Relaxed structures from a DFT study of one Al atom on free-standing monolayer 1H-MoS2 with one S vacancy in the upper face

They can include metastable forms and reference structures, such as a clean host or a free molecule. Learned potentials proposed many of the starting structures, and made any amorphous part.

A slab (AlMo27S53, net moment 1 μB), relaxed in r2SCAN+rVV10:
81
Lattice="14.2758 8.2421 0 -14.2758 8.2421 0 0 0 17" pbc="T T F"
S -0.001 0.022 6.71
S -1.594 2.793 6.724
S 1.592 2.794 6.723
S -11.08 8.258 6.723
S 11.077 8.258 6.724
S -1.605 13.74 6.724
S 1.603 13.741 6.724
S -4.762 2.77 6.778
S 4.76 2.771 6.777
S -9.509 5.511 6.773
S -6.342 5.516 6.784
S -3.177 5.521 6.78
S -0.001 5.528 6.773
S 3.175 5.521 6.779
S 6.34 5.517 6.784
S 9.507 5.511 6.773
S -7.926 8.265 6.779
S -4.76 8.264 6.79
S -1.589 8.267 6.784
S 1.587 8.267 6.784
S 4.758 8.264 6.79
S 7.924 8.265 6.78
S -6.348 11.009 6.784
S -3.176 11.006 6.78
S -0.001 11.009 6.778
S 3.174 11.006 6.78
S 6.346 11.009 6.784
Mo -1.59 0.94 8.238
Mo 1.588 0.94 8.237
Mo -0.001 14.671 8.237
Mo -6.345 3.684 8.339
Mo -3.166 3.679 8.324
Mo -0.001 3.671 8.303
Mo 3.164 3.679 8.323
Mo 6.342 3.684 8.339
Mo -11.117 6.44 8.303
Mo -7.932 6.433 8.335
Mo -4.758 6.43 8.343
Mo -1.588 6.432 8.335
Mo 1.585 6.432 8.335
Mo 4.756 6.431 8.343
Mo 7.93 6.433 8.336
Mo 11.115 6.44 8.304
Mo -9.527 9.176 8.323
Mo -6.348 9.18 8.343
Mo -3.173 9.182 8.344
Mo -0.001 9.182 8.339
Mo 3.17 9.182 8.343
Mo 6.346 9.18 8.344
Mo 9.525 9.176 8.324
Mo -4.759 11.927 8.336
Mo -1.586 11.937 8.324
Mo 1.584 11.937 8.324
Mo 4.757 11.927 8.336
S -1.555 2.721 9.858
S 1.554 2.721 9.857
S -4.749 2.763 9.884
S 4.747 2.763 9.883
S -9.535 5.527 9.877
S -6.348 5.516 9.897
S -3.166 5.504 9.892
S -0.001 5.497 9.877
S 3.164 5.504 9.891
S 6.346 5.515 9.896
S 9.533 5.527 9.877
S -11.162 8.261 9.857
S -7.947 8.264 9.891
S -4.76 8.264 9.9
S -1.585 8.262 9.897
S 1.583 8.262 9.896
S 4.757 8.264 9.9
S 7.944 8.264 9.892
S 11.161 8.261 9.858
S -6.346 11.014 9.896
S -3.167 11.024 9.892
S -0.001 11.024 9.884
S 3.164 11.024 9.892
S 6.343 11.014 9.897
S -1.561 13.81 9.858
S 1.559 13.81 9.858
Al 0.002 0.022 10.29

A slab (AlMo27S53, net moment 1 μB), relaxed in r2SCAN+rVV10:
81
Lattice="14.2758 8.2421 0 -14.2758 8.2421 0 0 0 17" pbc="T T F"
Al -0.025 14.655 6.009
S -0.014 0.03 7.731
S 1.632 13.697 7.743
S 1.604 2.739 7.813
S -1.611 2.785 7.776
S -9.488 5.493 7.839
S 0.002 5.503 7.85
S -11.088 8.275 7.795
S 11.058 8.256 7.777
S 0.001 10.96 7.834
S -1.621 13.717 7.765
S -4.773 2.76 7.85
S 4.764 2.755 7.871
S -6.338 5.502 7.867
S -3.18 5.509 7.859
S 3.174 5.487 7.873
S 6.335 5.492 7.88
S 9.495 5.495 7.851
S -4.762 8.248 7.879
S -1.591 8.239 7.866
S 1.591 8.231 7.867
S 4.757 8.231 7.879
S 7.912 8.243 7.861
S -7.924 8.254 7.867
S -6.348 10.993 7.879
S -3.181 10.98 7.857
S 3.184 10.967 7.851
S 6.345 10.985 7.866
Mo 0.055 14.671 9.249
Mo -1.584 0.941 9.265
Mo -11.112 6.43 9.348
Mo -12.733 9.114 9.316
Mo -0.004 3.635 9.366
Mo 3.161 3.643 9.415
Mo -6.346 3.668 9.419
Mo -3.168 3.662 9.393
Mo 6.342 3.663 9.437
Mo -7.93 6.417 9.415
Mo -4.756 6.413 9.43
Mo -1.587 6.405 9.416
Mo 1.583 6.4 9.422
Mo 4.752 6.402 9.439
Mo 7.93 6.415 9.422
Mo 11.113 6.443 9.359
Mo -9.531 9.16 9.408
Mo -6.347 9.163 9.435
Mo -3.169 9.164 9.427
Mo 0.002 9.154 9.414
Mo 3.17 9.154 9.426
Mo 6.343 9.158 9.429
Mo 9.52 9.164 9.39
Mo -4.751 11.916 9.419
Mo -1.568 11.91 9.378
Mo 1.581 11.906 9.377
Mo 4.753 11.91 9.407
S -1.548 2.674 10.912
S 1.524 2.65 10.921
S -9.549 5.516 10.942
S -11.2 8.226 10.916
S 11.193 8.263 10.896
S 0.004 11.013 10.948
S -1.509 13.83 10.867
S 1.554 13.814 10.891
S -4.745 2.742 10.958
S -6.349 5.497 10.98
S -3.163 5.476 10.973
S -0.004 5.453 10.953
S 3.155 5.469 10.985
S 6.349 5.497 10.992
S 9.555 5.524 10.953
S -7.953 8.243 10.979
S -4.754 8.247 10.989
S -1.58 8.239 10.976
S 1.58 8.237 10.979
S 4.755 8.243 10.989
S 7.952 8.25 10.974
S -9.535 10.976 10.98
S -6.334 11 10.987
S -3.144 11.019 10.965
S 3.154 11.011 10.961
S 6.337 11 10.975

A slab (AlMo27S53, net moment 1 μB), relaxed in r2SCAN+rVV10:
81
Lattice="14.2758 8.2421 0 -14.2758 8.2421 0 0 0 17" pbc="T T F"
Al 12.697 7.333 5.988
S 0.014 0.009 7.741
S 1.612 2.743 7.832
S -1.602 2.791 7.783
S -11.095 8.268 7.832
S 11.067 8.251 7.781
S -1.597 13.702 7.781
S 1.616 13.703 7.783
S -4.776 2.765 7.867
S 4.763 2.751 7.895
S -9.5 5.493 7.868
S -6.345 5.503 7.891
S -3.181 5.509 7.879
S 0.006 5.511 7.868
S 3.177 5.491 7.894
S 6.336 5.492 7.899
S 9.494 5.482 7.859
S -7.932 8.249 7.894
S -4.767 8.243 7.901
S -1.59 8.241 7.888
S 1.593 8.239 7.891
S 4.754 8.236 7.901
S 7.908 8.245 7.878
S -6.352 10.984 7.899
S -3.182 10.969 7.878
S 0.006 10.966 7.867
S 3.18 10.976 7.879
S 6.341 10.988 7.888
Mo 1.535 0.886 9.346
Mo -1.553 0.954 9.271
Mo 0.049 14.663 9.271
Mo 0.001 3.641 9.381
Mo 3.163 3.648 9.437
Mo -6.347 3.667 9.44
Mo -3.165 3.657 9.409
Mo -11.122 6.423 9.381
Mo -7.937 6.414 9.443
Mo -1.586 6.405 9.436
Mo 1.586 6.405 9.443
Mo 7.936 6.416 9.436
Mo 11.12 6.421 9.361
Mo -9.536 9.159 9.437
Mo -3.173 9.158 9.449
Mo 0.002 9.155 9.439
Mo 6.344 9.159 9.449
Mo 9.518 9.168 9.408
Mo -4.752 11.908 9.436
Mo -1.578 11.902 9.408
Mo 1.584 11.916 9.408
Mo 4.753 11.909 9.436
Mo 6.343 3.662 9.457
Mo -4.759 6.409 9.452
Mo 4.755 6.406 9.459
Mo -6.351 9.158 9.459
Mo 3.17 9.159 9.452
S -1.539 2.67 10.925
S 1.525 2.663 10.945
S -11.207 8.232 10.945
S 11.207 8.259 10.889
S -1.52 13.819 10.889
S 1.543 13.818 10.925
S -4.742 2.738 10.976
S 4.741 2.738 11.004
S -9.552 5.514 10.972
S -6.351 5.493 11.003
S -3.161 5.47 10.991
S -0.002 5.456 10.972
S 3.158 5.474 11.006
S 6.356 5.5 11.008
S 9.563 5.521 10.963
S -7.957 8.241 11.006
S -4.758 8.241 11.011
S -1.582 8.235 10.999
S 1.581 8.238 11.003
S 4.758 8.244 11.012
S 7.959 8.25 10.99
S -6.335 10.997 11.008
S -3.152 11.01 10.99
S 0 11.01 10.976
S 3.156 11.012 10.991
S 6.34 10.997 10.999

A slab (AlMo27S53, net moment 1 μB), relaxed in r2SCAN+rVV10:
81
Lattice="14.2758 8.2421 0 -14.2758 8.2421 0 0 0 17" pbc="T T F"
Al 0 1.821 5.989
S -0.002 16.467 7.742
S -1.613 2.774 7.78
S 1.611 2.773 7.782
S -11.059 8.233 7.783
S 11.057 8.233 7.783
S -1.57 13.717 7.832
S 1.568 13.716 7.832
S -6.345 5.498 7.888
S -3.187 5.513 7.877
S -0.001 5.521 7.858
S 3.185 5.512 7.878
S 6.343 5.498 7.889
S -7.916 8.242 7.879
S -4.756 8.249 7.901
S 4.753 8.248 7.901
S 7.914 8.241 7.879
S -1.589 8.251 7.899
S 1.586 8.25 7.899
S -9.495 10.996 7.868
S -6.339 10.985 7.891
S -3.168 10.987 7.894
S -0.001 10.983 7.894
S 3.166 10.986 7.893
S 6.337 10.985 7.891
S 9.492 10.995 7.867
S -4.77 13.723 7.868
S 4.768 13.723 7.867
Mo -12.675 9.108 9.272
Mo 12.672 9.112 9.27
Mo 0.001 14.711 9.346
Mo -0.002 3.644 9.361
Mo -3.182 3.657 9.408
Mo 3.179 3.657 9.408
Mo -7.938 6.413 9.435
Mo -4.76 6.411 9.449
Mo -1.589 6.403 9.435
Mo 1.587 6.403 9.436
Mo 4.758 6.41 9.449
Mo 7.936 6.413 9.436
Mo 11.122 6.421 9.381
Mo -9.528 9.154 9.409
Mo 9.525 9.154 9.408
Mo -7.928 11.904 9.44
Mo -4.754 11.908 9.443
Mo -1.578 11.92 9.437
Mo 1.576 11.92 9.436
Mo 4.752 11.908 9.442
Mo 7.926 11.904 9.439
Mo 3.152 14.662 9.38
Mo -6.348 9.158 9.451
Mo -3.171 9.163 9.459
Mo -0.001 9.16 9.457
Mo 3.168 9.163 9.459
Mo 6.345 9.158 9.451
S -1.55 2.65 10.889
S 1.547 2.648 10.889
S -11.195 8.238 10.926
S 11.193 8.24 10.925
S -1.544 13.831 10.945
S 1.543 13.831 10.945
S -4.743 2.737 10.976
S 4.74 2.737 10.976
S -0.001 5.442 10.963
S -9.551 5.515 10.972
S -6.354 5.494 10.998
S -3.166 5.467 10.99
S 3.164 5.466 10.99
S 6.352 5.494 10.999
S 9.55 5.515 10.972
S -7.959 8.244 10.991
S -4.761 8.241 11.011
S -1.585 8.23 11.008
S 1.583 8.23 11.008
S 4.759 8.241 11.011
S 7.957 8.244 10.991
S -6.344 10.995 11.003
S -3.162 11.012 11.006
S -0.001 11.009 11.004
S 3.16 11.012 11.005
S 6.342 10.995 11.003

A slab (AlMo27S53, net moment 1 μB), relaxed in r2SCAN+rVV10:
81
Lattice="14.2758 8.2421 0 -14.2758 8.2421 0 0 0 17" pbc="T T F"
S -1.845 13.649 6.754
S 1.855 13.588 6.81
S 1.572 2.874 6.961
S 9.419 5.482 7.037
S -11.046 8.254 7.022
S 11.042 8.308 7.029
S -0.026 10.904 6.984
S 3.238 10.911 7.02
S -4.773 2.785 7.114
S -1.62 2.76 7.081
S -9.435 5.494 7.07
S -6.337 5.517 7.129
S -3.2 5.506 7.119
S -0.037 5.511 7.086
S 3.176 5.531 7.065
S 6.324 5.482 7.092
S -4.788 8.243 7.133
S -1.634 8.222 7.086
S 1.58 8.219 7.058
S 4.777 8.226 7.077
S -7.943 8.272 7.136
S 7.907 8.253 7.086
S -3.22 10.947 7.055
S -9.506 10.982 7.101
S -6.364 10.975 7.112
S 6.367 10.993 7.095
S -0.009 16.351 7.437
Al -0.005 14.036 7.873
Mo 1.688 1.064 8.5
Mo 11.013 6.47 8.517
Mo 1.597 11.797 8.508
Mo -1.583 11.887 8.519
Mo -0.01 3.667 8.62
Mo 3.174 3.705 8.606
Mo -11.051 6.393 8.582
Mo 1.575 6.413 8.627
Mo 4.752 6.413 8.645
Mo 7.902 6.409 8.638
Mo -0.018 9.139 8.604
Mo 3.181 9.129 8.616
Mo 6.335 9.158 8.649
Mo 9.491 9.176 8.64
Mo 12.599 9.181 8.622
Mo -4.763 11.917 8.631
Mo 4.761 11.9 8.624
Mo -6.353 3.679 8.675
Mo -3.175 3.681 8.671
Mo 6.336 3.666 8.665
Mo -7.93 6.425 8.677
Mo -4.765 6.423 8.696
Mo -1.609 6.417 8.66
Mo -9.56 9.164 8.672
Mo -6.359 9.169 8.696
Mo -3.189 9.167 8.661
Mo 0.521 15.693 9.74
S -1.394 14.03 9.865
S 1.585 2.77 10.143
S -0.014 11.005 10.105
S 3.148 10.965 10.146
S 1.653 13.645 10.076
S -1.56 2.712 10.212
S -4.765 2.752 10.218
S 4.721 2.769 10.202
S -6.356 5.505 10.245
S -3.168 5.498 10.241
S -0.005 5.491 10.188
S 3.157 5.507 10.192
S 6.334 5.502 10.213
S 9.539 5.524 10.156
S -11.32 8.182 10.242
S 1.571 8.244 10.173
S 4.748 8.24 10.2
S 7.918 8.241 10.202
S 11.093 8.226 10.177
S -7.975 8.259 10.24
S -4.758 8.266 10.246
S -1.585 8.257 10.202
S -6.335 11.019 10.224
S 6.323 10.99 10.208
S -3.127 11.057 10.164
S 4.747 13.731 10.188

A slab (AlMo27S53, net moment 1 μB), relaxed in r2SCAN+rVV10:
81
Lattice="14.2758 8.2421 0 -14.2758 8.2421 0 0 0 17" pbc="T T F"
S 14.011 8.173 6.75
S -1.685 2.783 6.943
S 10.914 8.192 6.871
S -1.667 13.686 6.918
S -6.269 5.411 7.025
S 6.259 5.438 7.042
S 9.423 5.443 6.992
S -3.164 5.49 7.027
S -0.025 5.506 7.046
S 3.111 5.662 6.981
S -10.836 8.136 6.995
S -7.677 8.09 6.964
S -4.677 8.209 7.041
S 7.827 8.194 7.002
S -1.574 8.251 7.038
S 1.543 8.308 7.041
S 4.707 8.271 7.042
S 9.473 10.944 7.004
S -6.391 10.952 7.045
S -3.201 10.973 7.024
S -0.023 11.026 7.028
S 3.137 11.017 7.037
S 6.323 10.962 7.025
S 4.822 13.689 7.042
S 1.578 13.78 6.991
S 1.55 2.78 7.057
S -9.65 10.893 7.132
Mo 12.446 9.122 8.397
Mo -0.149 14.66 8.427
Mo 11.036 6.398 8.492
Mo 9.43 9.094 8.54
Mo -3.217 3.634 8.559
Mo -0.121 3.643 8.57
Mo 3.06 3.999 8.619
Mo -7.801 6.319 8.599
Mo -4.717 6.368 8.6
Mo -1.594 6.416 8.598
Mo 4.706 6.447 8.604
Mo 7.856 6.374 8.568
Mo 1.546 6.493 8.608
Mo -9.118 8.865 8.613
Mo -6.244 9.104 8.605
Mo 6.304 9.147 8.587
Mo -3.14 9.156 8.599
Mo -0.025 9.208 8.6
Mo 3.128 9.201 8.604
Mo -11.374 9.774 8.639
Mo 7.932 11.843 8.582
Mo -7.981 11.859 8.605
Mo -4.798 11.881 8.575
Mo -1.631 11.931 8.566
Mo 4.758 11.881 8.591
Mo 1.549 11.963 8.577
Mo 3.22 14.611 8.571
Al 0.607 0.753 8.655
S -1.665 2.63 10.077
S -3.156 5.447 10.15
S -0.041 5.477 10.145
S 6.292 5.457 10.143
S 9.484 5.488 10.097
S 7.879 8.196 10.13
S 11.053 8.189 10.066
S -9.638 10.9 10.111
S 9.497 10.912 10.12
S -6.364 10.971 10.146
S -3.19 11.01 10.139
S 3.128 11.042 10.149
S -0.035 11.06 10.139
S 4.8 13.69 10.133
S -1.637 13.822 10.071
S 1.478 13.883 10.061
S 1.525 2.811 10.173
S -6.268 5.392 10.165
S 3.118 5.675 10.243
S -10.824 8.099 10.221
S -4.669 8.208 10.165
S -1.575 8.251 10.163
S 1.538 8.316 10.171
S 4.724 8.28 10.157
S 6.333 10.961 10.151
S -7.667 8.083 10.25
